Relaxed structures from a DFT study of the reaction SiH2Cl2(g) → SiH2Cl* + Cl* (dissociative adsorption; the two halves go to the two atoms of one dimer) at whichever two nearby dimer atoms give the lowest path (bare Si and bare Si) on clean Si(001)-2×1, strained by +1.5% in its plane

They can include metastable forms and reference structures, such as a clean host or a free molecule. Learned potentials proposed many of the starting structures, and made any amorphous part.

A slab (Cl2H34Si113), relaxed in r2SCAN+rVV10 with the first 64 atoms held:
149
Lattice="15.6054 0 0 0 15.6054 0 0 0 27.5" pbc="T T F"
H 1.951 0.807 6
H 5.852 0.807 6
H 9.753 0.807 6
H 13.655 0.807 6
H 1.951 3.094 6
H 5.852 3.094 6
H 9.753 3.094 6
H 13.655 3.094 6
H 1.951 4.708 6
H 5.852 4.708 6
H 9.753 4.708 6
H 13.655 4.708 6
H 1.951 6.996 6
H 5.852 6.996 6
H 9.753 6.996 6
H 13.655 6.996 6
H 1.951 8.61 6
H 5.852 8.61 6
H 9.753 8.61 6
H 13.655 8.61 6
H 1.951 10.897 6
H 5.852 10.897 6
H 9.753 10.897 6
H 13.655 10.897 6
H 1.951 12.511 6
H 5.852 12.511 6
H 9.753 12.511 6
H 13.655 12.511 6
H 1.951 14.798 6
H 5.852 14.798 6
H 9.753 14.798 6
H 13.655 14.798 6
Si 1.951 1.951 6.955
Si 5.852 1.951 6.955
Si 9.753 1.951 6.955
Si 13.655 1.951 6.955
Si 1.951 5.852 6.955
Si 5.852 5.852 6.955
Si 9.753 5.852 6.955
Si 13.655 5.852 6.955
Si 1.951 9.753 6.955
Si 5.852 9.753 6.955
Si 9.753 9.753 6.955
Si 13.655 9.753 6.955
Si 1.951 13.655 6.955
Si 5.852 13.655 6.955
Si 9.753 13.655 6.955
Si 13.655 13.655 6.955
Si 0 1.951 8.3
Si 3.901 1.951 8.3
Si 7.803 1.951 8.3
Si 11.704 1.951 8.3
Si 0 5.852 8.3
Si 3.901 5.852 8.3
Si 7.803 5.852 8.3
Si 11.704 5.852 8.3
Si 0 9.753 8.3
Si 3.901 9.753 8.3
Si 7.803 9.753 8.3
Si 11.704 9.753 8.3
Si 0 13.655 8.3
Si 3.901 13.655 8.3
Si 7.803 13.655 8.3
Si 11.704 13.655 8.3
Si 11.748 0.002 9.64
Si 15.578 0.003 9.646
Si 3.924 3.898 9.642
Si 7.774 3.902 9.645
Si 11.74 3.903 9.649
Si 15.559 3.902 9.642
Si 3.928 7.808 9.645
Si 7.759 7.806 9.633
Si 11.746 7.8 9.635
Si 15.566 7.8 9.636
Si 3.94 11.706 9.639
Si 7.754 11.705 9.639
Si 11.727 11.704 9.647
Si 15.577 11.704 9.643
Si 3.948 15.601 9.641
Si 7.778 15.599 9.648
Si 1.967 0.001 10.889
Si 1.935 3.898 10.891
Si 9.756 3.911 10.906
Si 1.937 7.805 10.891
Si 9.75 7.808 10.86
Si 1.961 11.702 10.891
Si 9.731 11.701 10.891
Si 9.77 15.594 10.895
Si 13.662 0.013 11.085
Si 5.848 3.894 11.067
Si 13.652 3.904 11.098
Si 5.848 7.822 11.078
Si 13.657 7.788 11.081
Si 5.846 11.71 11.088
Si 13.655 11.705 11.074
Si 5.864 15.585 11.089
Si 1.952 1.949 12.207
Si 9.807 1.945 12.198
Si 1.9 5.852 12.187
Si 9.783 5.88 12.184
Si 9.718 9.743 12.164
Si 1.952 9.754 12.208
Si 9.752 13.644 12.215
Si 2.005 13.655 12.187
Si 5.861 5.854 12.438
Si 5.837 1.944 12.461
Si 13.64 1.952 12.501
Si 13.672 5.852 12.504
Si 5.863 9.764 12.491
Si 13.672 9.751 12.452
Si 5.84 13.646 12.512
Si 13.633 13.658 12.461
Si 11.592 9.716 13.626
Si 3.796 1.838 13.727
Si 7.904 1.928 13.678
Si 11.578 1.938 13.747
Si 0.102 2.057 13.724
Si 11.588 5.819 13.7
Si 0.135 5.852 13.736
Si 3.805 5.854 13.665
Si 7.915 5.905 13.673
Si 0.104 9.647 13.725
Si 7.939 9.827 13.706
Si 3.801 9.866 13.725
Si 7.911 13.521 13.74
Si 0.097 13.66 13.665
Si 3.768 13.652 13.74
Si 11.595 13.742 13.737
Si 1.067 0.044 14.426
Si 2.845 3.86 14.423
Si 8.898 3.913 14.414
Si 2.844 7.848 14.422
Si 1.058 11.667 14.424
Si 8.872 15.536 14.436
Si 10.684 11.704 14.472
Si 10.974 7.801 14.86
Si 8.561 7.852 14.86
Si 11.096 3.901 15.025
Si 11.079 0.021 15.089
Si 0.635 3.933 15.075
Si 0.636 7.77 15.076
Si 3.265 11.736 15.083
Si 8.45 11.671 15.139
Si 3.276 15.569 15.086
Cl 7.855 7.807 16.817
H 13.28 7.791 17.047
Si 11.828 8.099 17.016
Cl 11.621 10.11 17.493
H 11.12 7.325 18.06

A slab (Cl2H34Si113), relaxed in r2SCAN+rVV10 with the first 64 atoms held:
149
Lattice="15.6054 0 0 0 15.6054 0 0 0 27.5" pbc="T T F"
H 1.951 0.807 6
H 5.852 0.807 6
H 9.753 0.807 6
H 13.655 0.807 6
H 1.951 3.094 6
H 5.852 3.094 6
H 9.753 3.094 6
H 13.655 3.094 6
H 1.951 4.708 6
H 5.852 4.708 6
H 9.753 4.708 6
H 13.655 4.708 6
H 1.951 6.996 6
H 5.852 6.996 6
H 9.753 6.996 6
H 13.655 6.996 6
H 1.951 8.61 6
H 5.852 8.61 6
H 9.753 8.61 6
H 13.655 8.61 6
H 1.951 10.897 6
H 5.852 10.897 6
H 9.753 10.897 6
H 13.655 10.897 6
H 1.951 12.511 6
H 5.852 12.511 6
H 9.753 12.511 6
H 13.655 12.511 6
H 1.951 14.798 6
H 5.852 14.798 6
H 9.753 14.798 6
H 13.655 14.798 6
Si 1.951 1.951 6.955
Si 5.852 1.951 6.955
Si 9.753 1.951 6.955
Si 13.655 1.951 6.955
Si 1.951 5.852 6.955
Si 5.852 5.852 6.955
Si 9.753 5.852 6.955
Si 13.655 5.852 6.955
Si 1.951 9.753 6.955
Si 5.852 9.753 6.955
Si 9.753 9.753 6.955
Si 13.655 9.753 6.955
Si 1.951 13.655 6.955
Si 5.852 13.655 6.955
Si 9.753 13.655 6.955
Si 13.655 13.655 6.955
Si 0 1.951 8.3
Si 3.901 1.951 8.3
Si 7.803 1.951 8.3
Si 11.704 1.951 8.3
Si 0 5.852 8.3
Si 3.901 5.852 8.3
Si 7.803 5.852 8.3
Si 11.704 5.852 8.3
Si 0 9.753 8.3
Si 3.901 9.753 8.3
Si 7.803 9.753 8.3
Si 11.704 9.753 8.3
Si 0 13.655 8.3
Si 3.901 13.655 8.3
Si 7.803 13.655 8.3
Si 11.704 13.655 8.3
Si 3.964 0 9.639
Si 7.788 0 9.645
Si 11.767 0 9.64
Si 15.589 0 9.646
Si 3.919 3.9 9.644
Si 7.744 3.903 9.645
Si 11.718 3.901 9.646
Si 15.546 3.9 9.637
Si 3.963 7.803 9.638
Si 7.777 7.803 9.639
Si 11.763 7.803 9.636
Si 15.593 7.803 9.643
Si 3.919 11.705 9.644
Si 7.744 11.703 9.645
Si 11.718 11.705 9.646
Si 15.546 11.706 9.637
Si 1.984 0 10.88
Si 9.788 0 10.882
Si 1.919 3.9 10.879
Si 9.724 3.905 10.894
Si 1.986 7.803 10.882
Si 9.777 7.803 10.866
Si 1.919 11.704 10.879
Si 9.725 11.7 10.895
Si 5.879 0 11.09
Si 13.68 0.001 11.093
Si 5.825 3.903 11.091
Si 13.631 3.895 11.082
Si 5.873 7.803 11.089
Si 13.68 7.803 11.08
Si 5.825 11.703 11.091
Si 13.631 11.711 11.082
Si 9.752 1.947 12.197
Si 1.949 1.951 12.188
Si 1.951 5.849 12.187
Si 9.724 5.864 12.18
Si 9.725 9.74 12.181
Si 1.951 9.756 12.188
Si 1.949 13.654 12.187
Si 9.753 13.658 12.196
Si 5.847 1.95 12.488
Si 13.654 1.951 12.492
Si 13.673 5.848 12.469
Si 5.849 5.852 12.488
Si 5.849 9.754 12.488
Si 13.673 9.758 12.469
Si 5.848 13.655 12.488
Si 13.654 13.655 12.493
Si 11.586 1.84 13.727
Si 3.781 1.852 13.716
Si 7.912 2.045 13.72
Si 0.117 2.055 13.719
Si 0.122 5.75 13.713
Si 7.924 5.796 13.702
Si 11.595 5.887 13.663
Si 3.782 5.956 13.717
Si 3.783 9.65 13.717
Si 11.596 9.719 13.665
Si 7.924 9.809 13.702
Si 0.121 9.856 13.714
Si 0.118 13.551 13.717
Si 7.913 13.56 13.719
Si 3.781 13.755 13.716
Si 11.586 13.767 13.726
Si 0.996 0 14.443
Si 2.899 3.906 14.443
Si 10.669 3.876 14.439
Si 0.993 7.803 14.443
Si 2.9 11.701 14.443
Si 10.669 11.731 14.439
Si 8.799 0 14.455
Si 8.489 7.803 14.841
Si 10.9 7.803 14.87
Si 3.224 0.001 15.126
Si 11.03 0.001 15.145
Si 0.669 3.905 15.134
Si 8.453 3.921 15.089
Si 3.224 7.803 15.134
Si 0.67 11.702 15.133
Si 8.453 11.685 15.089
Cl 13.859 7.663 16.803
Cl 7.829 7.803 16.819
Si 11.793 7.773 17.022
H 11.372 6.58 17.791
H 11.498 9.01 17.783

A slab (Cl2H34Si113), relaxed in r2SCAN+rVV10 with the first 64 atoms held:
149
Lattice="15.6054 0 0 0 15.6054 0 0 0 27.5" pbc="T T F"
H 1.951 0.807 6
H 5.852 0.807 6
H 9.753 0.807 6
H 13.655 0.807 6
H 1.951 3.094 6
H 5.852 3.094 6
H 9.753 3.094 6
H 13.655 3.094 6
H 1.951 4.708 6
H 5.852 4.708 6
H 9.753 4.708 6
H 13.655 4.708 6
H 1.951 6.996 6
H 5.852 6.996 6
H 9.753 6.996 6
H 13.655 6.996 6
H 1.951 8.61 6
H 5.852 8.61 6
H 9.753 8.61 6
H 13.655 8.61 6
H 1.951 10.897 6
H 5.852 10.897 6
H 9.753 10.897 6
H 13.655 10.897 6
H 1.951 12.511 6
H 5.852 12.511 6
H 9.753 12.511 6
H 13.655 12.511 6
H 1.951 14.798 6
H 5.852 14.798 6
H 9.753 14.798 6
H 13.655 14.798 6
Si 1.951 1.951 6.955
Si 5.852 1.951 6.955
Si 9.753 1.951 6.955
Si 13.655 1.951 6.955
Si 1.951 5.852 6.955
Si 5.852 5.852 6.955
Si 9.753 5.852 6.955
Si 13.655 5.852 6.955
Si 1.951 9.753 6.955
Si 5.852 9.753 6.955
Si 9.753 9.753 6.955
Si 13.655 9.753 6.955
Si 1.951 13.655 6.955
Si 5.852 13.655 6.955
Si 9.753 13.655 6.955
Si 13.655 13.655 6.955
Si 0 1.951 8.3
Si 3.901 1.951 8.3
Si 7.803 1.951 8.3
Si 11.704 1.951 8.3
Si 0 5.852 8.3
Si 3.901 5.852 8.3
Si 7.803 5.852 8.3
Si 11.704 5.852 8.3
Si 0 9.753 8.3
Si 3.901 9.753 8.3
Si 7.803 9.753 8.3
Si 11.704 9.753 8.3
Si 0 13.655 8.3
Si 3.901 13.655 8.3
Si 7.803 13.655 8.3
Si 11.704 13.655 8.3
Si 3.965 0 9.639
Si 7.791 0.001 9.647
Si 11.767 0.001 9.641
Si 15.589 0.001 9.647
Si 3.918 3.901 9.644
Si 7.742 3.901 9.642
Si 11.717 3.9 9.645
Si 15.546 3.899 9.635
Si 3.963 7.803 9.638
Si 7.776 7.804 9.637
Si 11.762 7.803 9.636
Si 15.592 7.803 9.643
Si 3.92 11.704 9.644
Si 7.746 11.702 9.646
Si 11.718 11.704 9.646
Si 15.546 11.706 9.637
Si 1.985 0.001 10.881
Si 9.79 0.005 10.887
Si 1.918 3.901 10.879
Si 9.722 3.902 10.889
Si 1.984 7.802 10.882
Si 9.774 7.804 10.864
Si 1.92 11.705 10.878
Si 9.727 11.699 10.897
Si 5.88 0.001 11.09
Si 13.679 0.002 11.095
Si 5.824 3.902 11.09
Si 13.632 3.892 11.078
Si 5.873 7.802 11.089
Si 13.679 7.803 11.08
Si 5.827 11.702 11.092
Si 13.631 11.713 11.082
Si 1.949 1.951 12.188
Si 9.753 1.953 12.205
Si 1.95 5.85 12.188
Si 9.715 5.862 12.166
Si 9.727 9.738 12.185
Si 1.953 9.755 12.187
Si 1.95 13.654 12.186
Si 9.754 13.659 12.196
Si 5.851 1.951 12.488
Si 13.65 1.953 12.496
Si 13.671 5.844 12.462
Si 5.854 5.851 12.487
Si 5.855 9.753 12.489
Si 13.672 9.759 12.469
Si 5.85 13.656 12.487
Si 13.653 13.656 12.493
Si 11.585 5.88 13.637
Si 3.783 1.851 13.716
Si 11.586 1.853 13.739
Si 0.116 2.053 13.718
Si 7.912 2.057 13.727
Si 0.116 5.745 13.716
Si 7.927 5.788 13.701
Si 3.786 5.952 13.714
Si 3.787 9.653 13.715
Si 11.598 9.719 13.673
Si 7.928 9.803 13.708
Si 0.12 9.859 13.715
Si 0.118 13.553 13.716
Si 7.916 13.566 13.718
Si 3.783 13.756 13.715
Si 11.586 13.771 13.727
Si 0.998 0.001 14.443
Si 2.902 3.902 14.445
Si 0.992 7.801 14.438
Si 2.904 11.704 14.444
Si 10.67 11.735 14.441
Si 8.796 0.011 14.455
Si 10.665 3.887 14.469
Si 8.496 7.792 14.843
Si 10.913 7.79 14.864
Si 3.226 0.001 15.126
Si 11.027 0.005 15.143
Si 0.671 3.9 15.134
Si 8.435 3.925 15.118
Si 3.219 7.802 15.119
Si 0.672 11.706 15.132
Si 8.455 11.687 15.085
Cl 7.824 7.785 16.812
Si 11.821 7.576 17.005
H 13.281 7.847 16.975
Cl 11.568 5.606 17.586
H 11.174 8.44 18.019

A slab (Cl2H34Si113), relaxed in r2SCAN+rVV10 with the first 64 atoms held:
149
Lattice="15.6054 0 0 0 15.6054 0 0 0 27.5" pbc="T T F"
H 1.951 0.807 6
H 5.852 0.807 6
H 9.753 0.807 6
H 13.655 0.807 6
H 1.951 3.094 6
H 5.852 3.094 6
H 9.753 3.094 6
H 13.655 3.094 6
H 1.951 4.708 6
H 5.852 4.708 6
H 9.753 4.708 6
H 13.655 4.708 6
H 1.951 6.996 6
H 5.852 6.996 6
H 9.753 6.996 6
H 13.655 6.996 6
H 1.951 8.61 6
H 5.852 8.61 6
H 9.753 8.61 6
H 13.655 8.61 6
H 1.951 10.897 6
H 5.852 10.897 6
H 9.753 10.897 6
H 13.655 10.897 6
H 1.951 12.511 6
H 5.852 12.511 6
H 9.753 12.511 6
H 13.655 12.511 6
H 1.951 14.798 6
H 5.852 14.798 6
H 9.753 14.798 6
H 13.655 14.798 6
Si 1.951 1.951 6.955
Si 5.852 1.951 6.955
Si 9.753 1.951 6.955
Si 13.655 1.951 6.955
Si 1.951 5.852 6.955
Si 5.852 5.852 6.955
Si 9.753 5.852 6.955
Si 13.655 5.852 6.955
Si 1.951 9.753 6.955
Si 5.852 9.753 6.955
Si 9.753 9.753 6.955
Si 13.655 9.753 6.955
Si 1.951 13.655 6.955
Si 5.852 13.655 6.955
Si 9.753 13.655 6.955
Si 13.655 13.655 6.955
Si 0 1.951 8.3
Si 3.901 1.951 8.3
Si 7.803 1.951 8.3
Si 11.704 1.951 8.3
Si 0 5.852 8.3
Si 3.901 5.852 8.3
Si 7.803 5.852 8.3
Si 11.704 5.852 8.3
Si 0 9.753 8.3
Si 3.901 9.753 8.3
Si 7.803 9.753 8.3
Si 11.704 9.753 8.3
Si 0 13.655 8.3
Si 3.901 13.655 8.3
Si 7.803 13.655 8.3
Si 11.704 13.655 8.3
Si 3.965 0 9.639
Si 7.79 -0.001 9.646
Si 11.768 -0.001 9.64
Si 15.589 0 9.647
Si 3.919 3.901 9.645
Si 7.745 3.903 9.646
Si 11.718 3.901 9.646
Si 15.546 3.899 9.636
Si 3.963 7.803 9.638
Si 7.776 7.802 9.638
Si 11.763 7.803 9.636
Si 15.593 7.802 9.643
Si 3.917 11.705 9.644
Si 7.741 11.704 9.643
Si 11.717 11.706 9.645
Si 15.546 11.707 9.635
Si 1.986 0 10.88
Si 1.918 3.9 10.879
Si 9.727 3.907 10.896
Si 1.985 7.803 10.882
Si 9.775 7.803 10.865
Si 1.917 11.705 10.88
Si 9.722 11.703 10.889
Si 9.79 15.602 10.884
Si 5.879 -0.001 11.09
Si 5.826 3.903 11.093
Si 13.631 3.893 11.082
Si 5.873 7.804 11.09
Si 13.68 7.803 11.081
Si 5.823 11.703 11.091
Si 13.632 11.714 11.079
Si 13.68 15.604 11.095
Si 9.755 1.946 12.195
Si 1.95 1.951 12.188
Si 1.952 5.85 12.187
Si 9.726 5.867 12.183
Si 9.715 9.745 12.169
Si 1.95 9.755 12.189
Si 1.949 13.655 12.188
Si 9.753 13.654 12.202
Si 5.848 1.949 12.488
Si 13.654 1.95 12.494
Si 13.674 5.846 12.47
Si 5.853 5.853 12.49
Si 5.852 9.754 12.488
Si 13.672 9.762 12.464
Si 5.849 13.655 12.489
Si 13.651 13.652 12.498
Si 11.586 9.725 13.642
Si 3.781 1.847 13.718
Si 11.586 1.833 13.728
Si 7.917 2.043 13.717
Si 0.119 2.055 13.718
Si 0.123 5.743 13.716
Si 7.928 5.8 13.707
Si 11.598 5.886 13.67
Si 3.783 5.957 13.717
Si 3.784 9.649 13.716
Si 7.926 9.82 13.703
Si 0.12 9.864 13.718
Si 0.119 13.548 13.718
Si 7.913 13.545 13.724
Si 3.78 13.759 13.717
Si 11.584 13.754 13.739
Si 0.999 -0.001 14.442
Si 2.901 3.903 14.444
Si 10.668 3.87 14.438
Si 0.996 7.803 14.439
Si 2.9 11.703 14.442
Si 10.657 11.72 14.462
Si 8.798 15.594 14.451
Si 8.493 7.812 14.842
Si 10.911 7.813 14.864
Si 3.225 0 15.138
Si 0.671 3.899 15.143
Si 8.455 3.918 15.092
Si 3.221 7.804 15.134
Si 0.672 11.706 15.144
Si 8.43 11.682 15.129
Si 11.027 15.601 15.149
Cl 7.821 7.813 16.811
H 13.27 7.817 16.987
Si 11.797 8.01 17.014
Cl 11.435 9.945 17.649
H 11.191 7.08 17.994
